Relaxed structures from a DFT study of these cases:
- MoCl5 adsorbed on a full inhibitor layer of benzotriazole (bound by benzotriazole → C6H5N3*; 2.0 per nm²) on bare W(110)
- the reaction MoCl5 → MoCl4* + Cl* at a full inhibitor layer of benzotriazole (bound by benzotriazole → C6H5N3*; 2.0 per nm²) on bare W(110)
- MoCl5 adsorbed on a full inhibitor layer of benzotriazole (bound by benzotriazole → C6H5N3*; 2.0 per nm²), less one molecule per cell, on bare W(110)
- the reaction MoCl5 → MoCl4* + Cl* at a full inhibitor layer of benzotriazole (bound by benzotriazole → C6H5N3*; 2.0 per nm²), less one molecule per cell, on bare W(110)

They can include metastable forms and reference structures, such as a clean host or a free molecule. Learned potentials proposed many of the starting structures, and made any amorphous part.

A slab (C18Cl5H15MoN9W84, net moment 1.8 μB), relaxed in r2SCAN+rVV10 with the first 42 atoms held:
132
Lattice="12.9382 0 0 -5.9863 11.47 0 0 0 25" pbc="T T F"
W 3.862 0.273 6
W 11.586 0.819 6
W 6.373 1.365 6
W 1.159 1.912 6
W 8.883 2.458 6
W 3.669 3.004 6
W -1.545 3.55 6
W 6.179 4.096 6
W 0.965 4.643 6
W 8.69 5.189 6
W 3.476 5.735 6
W -1.738 6.281 6
W 5.986 6.827 6
W 0.772 7.374 6
W 8.497 7.92 6
W 3.283 8.466 6
W -1.931 9.012 6
W 5.793 9.558 6
W 0.579 10.104 6
W -4.635 10.651 6
W 3.09 11.197 6
W 0 0 8.235
W 7.724 0.546 8.235
W 2.51 1.092 8.235
W 10.235 1.639 8.235
W 5.021 2.185 8.235
W -0.193 2.731 8.235
W 7.531 3.277 8.235
W 2.317 3.823 8.235
W 10.042 4.37 8.235
W 4.828 4.916 8.235
W -0.386 5.462 8.235
W 7.338 6.008 8.235
W 2.124 6.554 8.235
W -3.09 7.101 8.235
W 4.635 7.647 8.235
W -0.579 8.193 8.235
W 7.145 8.739 8.235
W 1.931 9.285 8.235
W -3.283 9.832 8.235
W 4.441 10.378 8.235
W -0.772 10.924 8.235
W -1.743 6.304 10.441
W 3.117 11.2 10.441
W 3.85 0.274 10.48
W 11.596 0.803 10.477
W 6.345 1.381 10.467
W 1.167 1.922 10.478
W 8.888 2.445 10.467
W 3.674 2.999 10.46
W -1.547 3.531 10.47
W 6.165 4.091 10.5
W 0.985 4.645 10.49
W 8.687 5.176 10.473
W 3.496 5.718 10.483
W 5.977 6.815 10.487
W 0.766 7.366 10.487
W 8.524 7.912 10.458
W 3.278 8.47 10.482
W -1.93 9.008 10.474
W 5.771 9.554 10.453
W 0.566 10.086 10.479
W -4.63 10.653 10.454
W 7.733 0.471 12.491
W 7.155 8.832 12.488
W 0.051 0.052 12.62
W 2.55 1.12 12.607
W 10.04 4.442 12.605
W -0.506 5.376 12.606
W 5.099 2.126 12.746
W -0.204 2.698 12.67
W 7.572 3.247 12.722
W 2.291 3.818 12.688
W 7.352 6.028 12.667
W 2.133 6.554 12.695
W -3.173 7.165 12.729
W -0.589 8.144 12.721
W 1.911 9.299 12.668
W 10.288 1.611 12.793
W 4.816 4.833 12.773
W 4.612 7.681 12.755
W -3.26 9.836 12.777
W 4.431 10.384 12.794
W -0.804 10.896 12.765
N 5.664 6.319 13.849
N 9.418 3.034 13.935
N 1.171 7.858 13.904
N 1.692 5.197 14.266
N 9.675 0.306 14.417
N 5.259 9.081 14.364
C 7.593 10.021 14.454
C 8.256 0.497 14.635
C 1.377 10.823 14.551
C 7.623 1.781 14.706
N 8.244 3.034 14.702
C 0.353 5.319 14.741
C 6.664 8.921 14.652
H 7.154 11.023 14.717
H 0.188 3.165 14.785
C -3.405 8.475 14.785
C -3.917 9.863 14.844
C 5.34 0.758 14.927
C 6.175 1.916 14.877
C 8.608 7.334 14.887
C 7.191 7.628 14.863
N 0.184 7.832 14.857
H 1.871 9.885 14.867
C -0.07 10.904 14.858
C -0.384 4.114 14.956
H 2.363 5.376 15.026
N 6.254 6.575 15.093
Cl 4.29 4.269 15.24
H 4.683 8.87 15.193
H 10.214 0.356 15.281
C -0.194 6.556 15.253
H -2.458 8.344 15.29
H 4.382 0.863 15.422
H 5.902 2.766 15.483
H 8.901 6.494 15.51
H -0.485 10.112 15.47
H -3.522 10.516 15.616
C -1.472 4.085 15.837
H 10.948 3.157 16.032
Cl 3.439 7.34 16.09
C -1.208 6.453 16.228
C -1.823 5.249 16.517
Mo 5.403 5.961 16.81
H -1.492 7.353 16.758
H -2.606 5.211 17.266
Cl 7.095 4.482 17.393
Cl 6.398 7.79 17.853
Cl 4.022 5.28 18.549

A slab (C18Cl5H15MoN9W84, net moment 2.6 μB), relaxed in r2SCAN+rVV10 with the first 42 atoms held:
132
Lattice="12.9382 0 0 -5.9863 11.47 0 0 0 25" pbc="T T F"
W 3.862 0.273 6
W 11.586 0.819 6
W 6.373 1.365 6
W 1.159 1.912 6
W 8.883 2.458 6
W 3.669 3.004 6
W -1.545 3.55 6
W 6.179 4.096 6
W 0.965 4.643 6
W 8.69 5.189 6
W 3.476 5.735 6
W -1.738 6.281 6
W 5.986 6.827 6
W 0.772 7.374 6
W 8.497 7.92 6
W 3.283 8.466 6
W -1.931 9.012 6
W 5.793 9.558 6
W 0.579 10.104 6
W -4.635 10.651 6
W 3.09 11.197 6
W 0 0 8.235
W 7.724 0.546 8.235
W 2.51 1.092 8.235
W 10.235 1.639 8.235
W 5.021 2.185 8.235
W -0.193 2.731 8.235
W 7.531 3.277 8.235
W 2.317 3.823 8.235
W 10.042 4.37 8.235
W 4.828 4.916 8.235
W -0.386 5.462 8.235
W 7.338 6.008 8.235
W 2.124 6.554 8.235
W -3.09 7.101 8.235
W 4.635 7.647 8.235
W -0.579 8.193 8.235
W 7.145 8.739 8.235
W 1.931 9.285 8.235
W -3.283 9.832 8.235
W 4.441 10.378 8.235
W -0.772 10.924 8.235
W 3.85 0.27 10.487
W 11.589 0.795 10.468
W 6.345 1.377 10.459
W 1.171 1.928 10.492
W 8.89 2.448 10.471
W 3.667 2.983 10.454
W -1.544 3.534 10.471
W 6.171 4.097 10.472
W 0.982 4.655 10.492
W 8.704 5.186 10.465
W 3.48 5.714 10.478
W -1.736 6.307 10.451
W 5.979 6.834 10.466
W 0.768 7.367 10.495
W 8.525 7.905 10.452
W 3.275 8.472 10.483
W -1.924 9.009 10.484
W 5.762 9.552 10.457
W 0.568 10.087 10.479
W -4.636 10.66 10.456
W 3.118 11.202 10.453
W 7.717 0.478 12.494
W 7.166 8.801 12.48
W 0.026 0.038 12.63
W 2.482 1.095 12.649
W -0.241 2.698 12.601
W 10.043 4.441 12.617
W 4.816 4.827 12.624
W -0.484 5.38 12.622
W 5.115 2.156 12.728
W 7.568 3.273 12.706
W 7.304 6.012 12.696
W 2.15 6.554 12.722
W -3.168 7.152 12.735
W -0.592 8.142 12.738
W 1.921 9.312 12.668
W 10.266 1.62 12.809
W 2.358 3.843 12.791
W 4.616 7.633 12.778
W -3.282 9.866 12.758
W 4.435 10.368 12.816
W -0.798 10.905 12.755
N 1.197 7.885 13.914
N 9.387 3.049 13.951
N 5.496 6.219 13.956
N 1.77 5.268 14.34
N 9.639 0.342 14.432
N 5.267 8.952 14.395
C 7.581 9.923 14.486
C 8.215 0.546 14.642
C 6.693 8.77 14.612
C 1.357 10.858 14.563
C 7.561 1.833 14.722
N 8.195 3.073 14.703
N 6.695 6.23 14.694
C 7.33 7.475 14.7
H 0.125 3.206 14.799
C 0.407 5.371 14.781
H 7.096 10.887 14.768
C 6.097 1.959 14.905
Cl 2.496 2.316 14.873
C 8.79 7.344 14.891
N 0.246 7.874 14.9
C -3.354 8.531 14.949
C -3.932 9.851 14.871
H 1.861 9.929 14.874
C -0.083 10.934 14.871
C 5.313 0.767 14.969
C -0.322 4.175 15.079
H 2.395 5.277 15.154
H 10.193 0.465 15.283
C -0.122 6.611 15.313
H 4.741 8.871 15.264
H 4.345 0.832 15.443
H -2.37 8.458 15.389
H 5.776 2.82 15.483
H 9.102 6.478 15.465
H -0.509 10.125 15.453
H -3.541 10.629 15.52
C -1.388 4.168 15.98
H 11.022 3.248 16.184
Cl 12.421 0.985 16.324
C -1.099 6.536 16.33
C -1.707 5.347 16.66
H -1.347 7.448 16.858
Mo 1.081 2.534 17.22
Cl 2.303 4.538 17.379
H -2.445 5.317 17.453
Cl 2.599 0.968 17.915
Cl -0.129 2.889 19.123

A slab (C18Cl5H15MoN9W84, net moment 2.1 μB), relaxed in r2SCAN+rVV10 with the first 42 atoms held:
132
Lattice="12.9382 0 0 -5.9863 11.47 0 0 0 25" pbc="T T F"
W 3.862 0.273 6
W 11.586 0.819 6
W 6.373 1.365 6
W 1.159 1.912 6
W 8.883 2.458 6
W 3.669 3.004 6
W -1.545 3.55 6
W 6.179 4.096 6
W 0.965 4.643 6
W 8.69 5.189 6
W 3.476 5.735 6
W -1.738 6.281 6
W 5.986 6.827 6
W 0.772 7.374 6
W 8.497 7.92 6
W 3.283 8.466 6
W -1.931 9.012 6
W 5.793 9.558 6
W 0.579 10.104 6
W -4.635 10.651 6
W 3.09 11.197 6
W 0 0 8.235
W 7.724 0.546 8.235
W 2.51 1.092 8.235
W 10.235 1.639 8.235
W 5.021 2.185 8.235
W -0.193 2.731 8.235
W 7.531 3.277 8.235
W 2.317 3.823 8.235
W 10.042 4.37 8.235
W 4.828 4.916 8.235
W -0.386 5.462 8.235
W 7.338 6.008 8.235
W 2.124 6.554 8.235
W -3.09 7.101 8.235
W 4.635 7.647 8.235
W -0.579 8.193 8.235
W 7.145 8.739 8.235
W 1.931 9.285 8.235
W -3.283 9.832 8.235
W 4.441 10.378 8.235
W -0.772 10.924 8.235
W -1.74 6.305 10.445
W 5.769 9.554 10.449
W -4.632 10.653 10.449
W 3.118 11.202 10.444
W 3.852 0.278 10.476
W 11.595 0.803 10.476
W 6.346 1.382 10.468
W 1.167 1.92 10.477
W 8.888 2.448 10.471
W 3.674 2.999 10.457
W -1.545 3.532 10.473
W 6.165 4.096 10.5
W 0.984 4.646 10.487
W 8.69 5.182 10.483
W 3.493 5.721 10.476
W 5.979 6.821 10.482
W 0.763 7.366 10.488
W 8.522 7.903 10.459
W 3.269 8.474 10.468
W -1.927 9.007 10.477
W 0.564 10.086 10.481
W 7.739 0.466 12.492
W 7.177 8.824 12.486
W 0.053 0.049 12.618
W 2.549 1.122 12.604
W 10.041 4.439 12.617
W -0.5 5.371 12.613
W 5.099 2.124 12.747
W -0.201 2.699 12.671
W 7.569 3.254 12.731
W 2.29 3.82 12.683
W 4.803 4.823 12.746
W 7.307 6.01 12.733
W 2.128 6.553 12.69
W -3.17 7.16 12.748
W 4.613 7.685 12.739
W -0.595 8.136 12.738
W 1.918 9.295 12.669
W -3.258 9.854 12.746
W 10.294 1.607 12.796
W 4.437 10.376 12.79
W -0.798 10.896 12.759
N 5.559 6.362 13.836
N 9.425 3.028 13.941
N 1.182 7.857 13.911
N 1.733 5.197 14.282
N 5.301 9.029 14.344
N 9.69 0.296 14.419
C 7.599 10.004 14.475
C 1.392 10.812 14.544
C 8.271 0.486 14.636
C 6.712 8.865 14.618
C 7.635 1.766 14.708
N 8.25 3.02 14.698
C 7.331 7.574 14.698
H 7.112 10.985 14.724
H 0.23 3.157 14.787
C 0.39 5.311 14.751
N 6.588 6.362 14.807
C -3.909 9.917 14.849
C -0.059 10.889 14.846
C 5.35 0.745 14.92
C 6.188 1.901 14.877
C 8.776 7.399 14.895
N 0.2 7.825 14.867
C -3.341 8.58 14.906
H 1.886 9.875 14.863
C -0.345 4.103 14.96
H 2.404 5.387 15.038
H 4.736 8.792 15.174
H 10.228 0.351 15.283
Cl 4.374 4.307 15.261
C -0.17 6.543 15.26
H 4.395 0.85 15.42
H -2.364 8.504 15.359
H 5.915 2.75 15.484
H 9.059 6.555 15.517
H -0.469 10.102 15.468
H -3.506 10.67 15.517
C -1.436 4.067 15.837
H 10.984 3.137 16.024
C -1.183 6.433 16.235
Cl 3.584 7.275 16.246
C -1.791 5.226 16.523
Mo 5.582 5.885 16.822
H -1.477 7.332 16.761
Cl 7.427 4.547 17.319
H -2.58 5.184 17.265
Cl 6.525 7.803 17.674
Cl 4.402 4.967 18.557

A slab (C18Cl5H15MoN9W84, net moment 0.8 μB), relaxed in r2SCAN+rVV10 with the first 42 atoms held:
132
Lattice="12.9382 0 0 -5.9863 11.47 0 0 0 25" pbc="T T F"
W 3.862 0.273 6
W 11.586 0.819 6
W 6.373 1.365 6
W 1.159 1.912 6
W 8.883 2.458 6
W 3.669 3.004 6
W -1.545 3.55 6
W 6.179 4.096 6
W 0.965 4.643 6
W 8.69 5.189 6
W 3.476 5.735 6
W -1.738 6.281 6
W 5.986 6.827 6
W 0.772 7.374 6
W 8.497 7.92 6
W 3.283 8.466 6
W -1.931 9.012 6
W 5.793 9.558 6
W 0.579 10.104 6
W -4.635 10.651 6
W 3.09 11.197 6
W 0 0 8.235
W 7.724 0.546 8.235
W 2.51 1.092 8.235
W 10.235 1.639 8.235
W 5.021 2.185 8.235
W -0.193 2.731 8.235
W 7.531 3.277 8.235
W 2.317 3.823 8.235
W 10.042 4.37 8.235
W 4.828 4.916 8.235
W -0.386 5.462 8.235
W 7.338 6.008 8.235
W 2.124 6.554 8.235
W -3.09 7.101 8.235
W 4.635 7.647 8.235
W -0.579 8.193 8.235
W 7.145 8.739 8.235
W 1.931 9.285 8.235
W -3.283 9.832 8.235
W 4.441 10.378 8.235
W -0.772 10.924 8.235
W 3.87 0.27 10.448
W 3.68 2.975 10.447
W 3.491 5.728 10.447
W 8.522 7.893 10.45
W 11.588 0.802 10.468
W 6.383 1.369 10.479
W 1.157 1.934 10.458
W 8.891 2.466 10.48
W -1.538 3.551 10.51
W 6.182 4.094 10.484
W 0.952 4.652 10.457
W 8.699 5.179 10.478
W -1.723 6.3 10.509
W 5.972 6.819 10.474
W 0.762 7.368 10.497
W 3.267 8.487 10.483
W -1.936 9.021 10.46
W 5.761 9.548 10.451
W 0.571 10.1 10.486
W -4.636 10.658 10.451
W 3.094 11.212 10.488
W 7.167 8.788 12.488
W 0.064 0.007 12.587
W 7.678 0.439 12.642
W 2.265 3.875 12.585
W 4.812 4.824 12.634
W 2.199 6.55 12.649
W 2.53 1.105 12.667
W 10.28 1.632 12.727
W 5.002 2.164 12.695
W -0.145 2.643 12.714
W 7.597 3.242 12.704
W 10.079 4.469 12.714
W -0.41 5.468 12.747
W 7.288 5.995 12.714
W -3.221 7.175 12.707
W -0.655 8.268 12.714
W 1.931 9.27 12.655
W -3.316 9.863 12.749
W -0.764 10.991 12.665
W 4.618 7.644 12.768
W 4.427 10.359 12.804
N 9.332 2.981 13.894
N 5.456 6.249 13.931
N 1.178 7.778 13.967
N 0.047 6.946 14.22
N 10.031 0.365 14.406
N 5.226 8.931 14.4
N -1.524 4.89 14.48
C 7.543 9.877 14.537
C 6.643 8.736 14.628
N 6.608 6.203 14.715
C 7.257 7.434 14.728
Mo 2.476 2.437 14.834
N 8.341 2.957 14.837
H -1.524 3.934 14.827
Cl -0.83 9.948 14.801
H 7.092 10.854 14.804
Cl 4.841 3.253 14.904
C 8.698 7.264 14.918
C -3.972 9.739 14.878
Cl 2.142 4.872 14.966
C -3.432 8.415 15.014
C 8.761 0.459 15.095
H 10.787 0.476 15.083
Cl 0.046 2.23 15.279
H 4.689 8.81 15.257
C 8.1 1.705 15.388
H 8.996 6.359 15.434
H -3.503 10.538 15.437
C -0.454 6.77 15.522
H -2.468 8.308 15.484
C -1.365 5.712 15.62
H 2.918 9.866 15.642
C 2.394 10.793 15.851
C 7.129 1.713 16.417
H 0.683 8.258 16.528
Cl 3.06 0.996 16.592
C -0.072 7.493 16.64
H 6.694 2.672 16.661
C 1.452 10.845 16.847
H 10.281 4.609 16.923
C -1.951 5.43 16.85
C 6.808 0.592 17.135
H 1.22 9.965 17.432
H 6.076 0.655 17.93
C -0.659 7.201 17.864
C -1.605 6.184 17.966
H -0.369 7.761 18.745
H -2.059 5.96 18.923

A slab (C12Cl5H10MoN6W84), relaxed in r2SCAN+rVV10 with the first 42 atoms held:
118
Lattice="12.9382 0 0 -5.9863 11.47 0 0 0 25" pbc="T T F"
W 3.862 0.273 6
W 11.586 0.819 6
W 6.373 1.365 6
W 1.159 1.912 6
W 8.883 2.458 6
W 3.669 3.004 6
W -1.545 3.55 6
W 6.179 4.096 6
W 0.965 4.643 6
W 8.69 5.189 6
W 3.476 5.735 6
W -1.738 6.281 6
W 5.986 6.827 6
W 0.772 7.374 6
W 8.497 7.92 6
W 3.283 8.466 6
W -1.931 9.012 6
W 5.793 9.558 6
W 0.579 10.104 6
W -4.635 10.651 6
W 3.09 11.197 6
W 0 0 8.235
W 7.724 0.546 8.235
W 2.51 1.092 8.235
W 10.235 1.639 8.235
W 5.021 2.185 8.235
W -0.193 2.731 8.235
W 7.531 3.277 8.235
W 2.317 3.823 8.235
W 10.042 4.37 8.235
W 4.828 4.916 8.235
W -0.386 5.462 8.235
W 7.338 6.008 8.235
W 2.124 6.554 8.235
W -3.09 7.101 8.235
W 4.635 7.647 8.235
W -0.579 8.193 8.235
W 7.145 8.739 8.235
W 1.931 9.285 8.235
W -3.283 9.832 8.235
W 4.441 10.378 8.235
W -0.772 10.924 8.235
W -4.633 10.65 10.444
W 3.861 0.284 10.482
W 11.582 0.79 10.455
W 6.341 1.385 10.481
W 1.155 1.92 10.47
W 8.893 2.448 10.477
W 3.654 3.003 10.498
W -1.555 3.544 10.473
W 6.169 4.086 10.494
W 0.97 4.637 10.474
W 8.705 5.183 10.47
W 3.472 5.739 10.497
W -1.728 6.301 10.453
W 5.976 6.829 10.462
W 0.761 7.351 10.483
W 8.527 7.897 10.453
W 3.271 8.478 10.482
W -1.925 9.022 10.463
W 5.759 9.544 10.451
W 0.572 10.096 10.478
W 3.112 11.2 10.459
W 7.72 0.476 12.51
W 7.169 8.79 12.48
W 2.507 1.055 12.605
W -0.189 2.649 12.592
W 10.057 4.427 12.624
W 4.84 4.89 12.614
W 1.878 9.253 12.629
W -5.974 11.448 12.589
W 7.602 3.256 12.719
W 2.318 3.809 12.738
W -0.429 5.437 12.702
W 7.312 6.006 12.7
W 2.092 6.495 12.691
W -3.16 7.144 12.731
W -0.599 8.17 12.696
W -3.261 9.87 12.736
W 10.305 1.606 12.803
W 4.621 7.678 12.826
W 4.443 10.358 12.808
W -0.802 10.926 12.79
W 5.124 2.148 12.879
N 5.586 6.292 13.921
N 9.426 3.017 13.954
N 9.673 0.277 14.417
N 5.32 8.99 14.419
C 7.633 9.942 14.482
C 1.362 10.801 14.53
C 8.254 0.472 14.648
Cl 1.292 2.388 14.6
Cl 3.962 3.803 14.622
C 6.745 8.788 14.623
C 7.632 1.762 14.731
N 8.249 3.016 14.72
N 6.752 6.259 14.713
Mo 0.447 6.943 14.686
C 7.394 7.497 14.718
H 7.131 10.908 14.737
H 1.834 9.835 14.806
C 6.184 1.903 14.933
C 8.855 7.372 14.91
C -3.879 9.872 14.871
C -0.074 10.886 14.882
C 5.345 0.739 14.984
C -3.301 8.561 14.993
Cl -1.04 5.124 15.149
Cl 2.807 7.27 15.07
H 10.215 0.357 15.276
H 4.794 8.899 15.289
H -2.321 8.487 15.447
H 4.396 0.83 15.497
H 9.177 6.502 15.474
H -0.477 10.1 15.509
H -3.472 10.668 15.484
H 5.936 2.744 15.568
Cl -0.109 8.019 16.75

A slab (C12Cl5H10MoN6W84, net moment 0.9 μB), relaxed in r2SCAN+rVV10 with the first 42 atoms held:
118
Lattice="12.9382 0 0 -5.9863 11.47 0 0 0 25" pbc="T T F"
W 3.862 0.273 6
W 11.586 0.819 6
W 6.373 1.365 6
W 1.159 1.912 6
W 8.883 2.458 6
W 3.669 3.004 6
W -1.545 3.55 6
W 6.179 4.096 6
W 0.965 4.643 6
W 8.69 5.189 6
W 3.476 5.735 6
W -1.738 6.281 6
W 5.986 6.827 6
W 0.772 7.374 6
W 8.497 7.92 6
W 3.283 8.466 6
W -1.931 9.012 6
W 5.793 9.558 6
W 0.579 10.104 6
W -4.635 10.651 6
W 3.09 11.197 6
W 0 0 8.235
W 7.724 0.546 8.235
W 2.51 1.092 8.235
W 10.235 1.639 8.235
W 5.021 2.185 8.235
W -0.193 2.731 8.235
W 7.531 3.277 8.235
W 2.317 3.823 8.235
W 10.042 4.37 8.235
W 4.828 4.916 8.235
W -0.386 5.462 8.235
W 7.338 6.008 8.235
W 2.124 6.554 8.235
W -3.09 7.101 8.235
W 4.635 7.647 8.235
W -0.579 8.193 8.235
W 7.145 8.739 8.235
W 1.931 9.285 8.235
W -3.283 9.832 8.235
W 4.441 10.378 8.235
W -0.772 10.924 8.235
W 3.68 2.988 10.439
W -1.742 6.29 10.447
W 3.856 0.277 10.488
W 11.598 0.811 10.478
W 6.352 1.381 10.465
W 1.174 1.926 10.479
W 8.901 2.452 10.476
W -1.535 3.556 10.504
W 6.171 4.098 10.47
W 0.96 4.647 10.477
W 8.699 5.186 10.467
W 3.464 5.737 10.495
W 5.966 6.832 10.477
W 0.757 7.351 10.485
W 8.518 7.906 10.455
W 3.271 8.47 10.486
W -1.922 9.012 10.47
W 5.761 9.551 10.455
W 0.58 10.097 10.458
W -4.629 10.662 10.458
W 3.124 11.201 10.458
W 7.724 0.468 12.493
W 7.156 8.807 12.493
W 0.049 0.049 12.605
W 2.513 1.1 12.644
W 10.033 4.439 12.635
W 4.835 4.854 12.624
W -0.612 8.205 12.598
W 1.895 9.236 12.61
W -0.197 2.756 12.72
W 7.567 3.269 12.705
W 2.363 3.821 12.655
W 7.312 6.022 12.701
W -3.175 7.148 12.696
W 10.267 1.629 12.794
W 5.129 2.146 12.759
W -0.458 5.501 12.751
W 2.102 6.515 12.76
W 4.608 7.658 12.8
W -3.271 9.873 12.763
W 4.455 10.375 12.807
W -0.782 10.889 12.751
N 9.361 3.037 13.954
N 5.501 6.238 13.958
N 9.653 0.313 14.41
N 5.279 8.969 14.411
C 7.601 9.926 14.519
C 1.385 10.768 14.492
C 8.227 0.477 14.632
C 6.706 8.778 14.633
C 7.558 1.756 14.711
N 8.165 3.013 14.704
N 6.697 6.237 14.698
C 7.339 7.478 14.702
H 1.904 9.811 14.748
Cl 2.809 2.53 14.799
H 7.126 10.898 14.784
C 6.091 1.855 14.892
Mo 1.091 4.457 14.905
C 8.798 7.329 14.883
C -3.324 8.502 14.926
C -3.9 9.836 14.87
C -0.041 10.812 14.87
C 5.336 0.634 14.974
Cl -0.403 2.526 15.163
Cl -0.836 5.867 15.169
Cl 2.356 6.569 15.192
H 10.189 0.425 15.271
H 4.745 8.865 15.274
H -2.352 8.408 15.394
H 4.368 0.677 15.452
H 5.768 2.695 15.503
H 9.104 6.457 15.452
H -0.439 10.005 15.474
H -3.49 10.595 15.527
Cl 1.416 4.262 17.271

A slab (C12Cl5H10MoN6W84, net moment 0.7 μB), relaxed in r2SCAN+rVV10 with the first 42 atoms held:
118
Lattice="12.9382 0 0 -5.9863 11.47 0 0 0 25" pbc="T T F"
W 3.862 0.273 6
W 11.586 0.819 6
W 6.373 1.365 6
W 1.159 1.912 6
W 8.883 2.458 6
W 3.669 3.004 6
W -1.545 3.55 6
W 6.179 4.096 6
W 0.965 4.643 6
W 8.69 5.189 6
W 3.476 5.735 6
W -1.738 6.281 6
W 5.986 6.827 6
W 0.772 7.374 6
W 8.497 7.92 6
W 3.283 8.466 6
W -1.931 9.012 6
W 5.793 9.558 6
W 0.579 10.104 6
W -4.635 10.651 6
W 3.09 11.197 6
W 0 0 8.235
W 7.724 0.546 8.235
W 2.51 1.092 8.235
W 10.235 1.639 8.235
W 5.021 2.185 8.235
W -0.193 2.731 8.235
W 7.531 3.277 8.235
W 2.317 3.823 8.235
W 10.042 4.37 8.235
W 4.828 4.916 8.235
W -0.386 5.462 8.235
W 7.338 6.008 8.235
W 2.124 6.554 8.235
W -3.09 7.101 8.235
W 4.635 7.647 8.235
W -0.579 8.193 8.235
W 7.145 8.739 8.235
W 1.931 9.285 8.235
W -3.283 9.832 8.235
W 4.441 10.378 8.235
W -0.772 10.924 8.235
W 3.682 2.988 10.437
W -1.741 6.29 10.44
W 3.857 0.274 10.486
W 11.594 0.813 10.48
W 6.355 1.379 10.465
W 1.176 1.922 10.481
W 8.895 2.45 10.475
W -1.538 3.558 10.498
W 6.17 4.104 10.465
W 0.952 4.629 10.469
W 8.703 5.192 10.465
W 3.477 5.741 10.5
W 5.975 6.837 10.471
W 0.765 7.361 10.492
W 8.517 7.909 10.457
W 3.279 8.479 10.501
W -1.919 9.014 10.48
W 5.761 9.553 10.46
W 0.577 10.099 10.457
W -4.628 10.666 10.453
W 3.122 11.194 10.468
W 7.721 0.445 12.505
W 7.157 8.816 12.496
W 0.053 0.057 12.605
W 10.04 4.467 12.627
W 4.841 4.857 12.644
W 2.085 6.437 12.628
W -0.611 8.203 12.601
W 2.506 1.107 12.651
W 5.125 2.155 12.724
W -0.227 2.759 12.705
W 7.567 3.295 12.685
W 2.373 3.825 12.68
W -0.462 5.503 12.732
W 7.293 6.023 12.696
W -3.183 7.145 12.712
W 1.93 9.251 12.661
W 10.253 1.65 12.803
W -3.264 9.885 12.758
W 4.482 10.419 12.825
W -0.776 10.898 12.76
W 4.622 7.686 12.871
N 9.346 3.077 13.942
N 5.535 6.235 13.988
N 9.626 0.371 14.438
N 5.344 9.021 14.432
C 7.66 9.948 14.517
C 8.198 0.56 14.644
Cl 2.693 7.71 14.628
C 6.762 8.806 14.638
C 1.352 10.859 14.572
C 7.532 1.841 14.712
N 8.153 3.085 14.695
N 6.74 6.256 14.714
C 7.383 7.496 14.708
Mo 1.093 4.457 14.825
H 7.182 10.923 14.769
C 6.066 1.948 14.892
Cl 2.627 2.435 14.865
C 8.844 7.351 14.89
C -3.281 8.525 14.935
C -3.847 9.859 14.874
H 1.857 9.943 14.889
C -0.083 10.915 14.892
C 5.299 0.742 14.971
Cl -0.481 6.319 15.116
Cl -0.549 2.745 15.208
H 10.161 0.495 15.298
H 4.823 8.955 15.307
H 4.327 0.798 15.437
H -2.302 8.431 15.389
H 5.735 2.809 15.465
H 9.153 6.479 15.457
H -0.503 10.12 15.501
H -3.428 10.627 15.515
Cl 2.334 5.156 16.676
